Relaxed surfaces of In6Si2O7 (P-3)

Miller indices refer to the conventional cell with roughly a = 9.6 Å, c = 7.8 Å. A slab's termination, or an adsorbate's site, needn't be the most stable one. Unless it was free, the lattice is the bulk crystal's, which may come from another functional.

A (0001) slab (24 In, 28 O and 8 Si atoms), relaxed in r2SCAN:
60
Lattice="9.4802 0 0 -4.7401 8.2101 0 0 0 27.931" pbc="T T F"
O 4.943 1.178 7.393
In -1.378 3.017 7.401
O 3.289 3.341 7.393
O 5.989 3.691 7.393
In 2.816 5.508 7.401
In -1.438 7.894 7.401
Si 4.74 2.737 7.806
In 6.494 0.231 8.837
In 1.693 2.471 8.837
In 6.034 5.509 8.837
O -1.358 4.743 8.884
O 1.311 4.663 8.884
O 0.046 7.014 8.884
Si 0 5.473 9.418
O 4.74 2.737 9.451
O 0 5.473 11.046
Si 4.74 2.737 11.07
In -1.3 2.408 11.42
In 3.304 5.88 11.42
In -2.004 8.132 11.42
O 4.607 1.198 11.577
O 6.139 3.391 11.577
O 3.474 3.621 11.577
Si 0 5.473 12.68
In 6.165 0.41 12.975
In 2.012 2.667 12.975
In 6.043 5.134 12.975
O -1.248 4.546 13.177
O 1.427 4.856 13.177
O -0.179 7.018 13.177
O 4.919 1.192 14.754
O 3.313 3.354 14.754
O 5.988 3.664 14.754
In -1.303 3.076 14.956
In 2.728 5.544 14.956
In -1.425 7.801 14.956
Si 4.74 2.737 15.251
O 1.266 4.589 16.354
O -1.399 4.819 16.354
O 0.133 7.012 16.354
In 6.745 0.078 16.512
In 1.436 2.33 16.512
In 6.04 5.802 16.512
O 4.74 2.737 16.885
Si 0 5.473 16.861
Si 4.74 2.737 18.513
O 0 5.473 18.48
O 4.694 1.196 19.047
O 3.429 3.547 19.047
O 6.098 3.467 19.047
In -1.293 2.701 19.094
In 3.047 5.739 19.094
In -1.754 7.98 19.094
Si 0 5.473 20.125
In 6.178 0.316 20.53
In 1.924 2.702 20.53
O -1.249 4.519 20.538
O 1.451 4.869 20.538
In 6.118 5.193 20.53
O -0.202 7.032 20.538

A (10-10) slab (24 In, 28 O and 8 Si atoms), relaxed in r2SCAN:
60
Lattice="7.4529 0 0 0 9.4802 0 0 0 30.47" pbc="T T F"
In 6.429 7.423 7.101
In 4.781 1.59 7.536
O 6.298 9.409 8.125
O 3.331 0.41 8.521
In 6.382 3.727 9.532
Si 6.762 0.225 9.646
In 1.106 6.732 9.582
O 0.922 0.424 9.707
In 4.716 7.08 9.747
Si 2.539 0.264 9.88
In 2.703 3.625 10.111
O 6.037 1.606 10.155
O 2.816 8.246 10.525
O 6.344 8.468 10.64
O 2.912 1.424 11.003
O 4.537 3.686 11.573
O 1.316 6.184 11.688
O 1.151 3.533 11.788
O 4.398 6.353 11.844
In 4.877 1.532 12.098
Si 0.721 4.922 12.524
Si 4.941 4.973 12.504
O 6.559 5.032 12.548
In 1.208 1.504 12.735
In 2.772 7.607 12.701
In 6.521 8.57 12.939
O 4.382 4.795 14.022
O 1.279 4.971 14.049
In 2.743 3.398 14.678
In 6.392 2.588 15.225
In 1.061 6.892 15.245
In 4.71 6.082 15.792
O 6.174 4.509 16.421
O 3.071 4.685 16.448
In 0.932 0.911 17.531
In 6.245 7.977 17.735
In 4.681 1.873 17.769
O 0.894 4.448 17.922
Si 6.732 4.559 17.946
Si 2.511 4.507 17.966
In 2.576 7.948 18.372
O 3.055 3.128 18.626
O 6.302 5.948 18.682
O 6.137 3.296 18.782
O 2.916 5.794 18.897
O 4.541 8.056 19.467
O 1.109 1.012 19.83
O 4.637 1.234 19.945
O 1.416 7.874 20.315
In 4.75 5.855 20.359
Si 4.914 9.216 20.59
In 2.737 2.4 20.723
O 6.531 9.056 20.763
Si 0.691 9.255 20.824
In 6.347 2.748 20.888
In 1.071 5.753 20.938
O 4.122 9.071 21.949
O 1.155 0.072 22.345
In 2.671 7.89 22.934
In 1.024 2.057 23.369
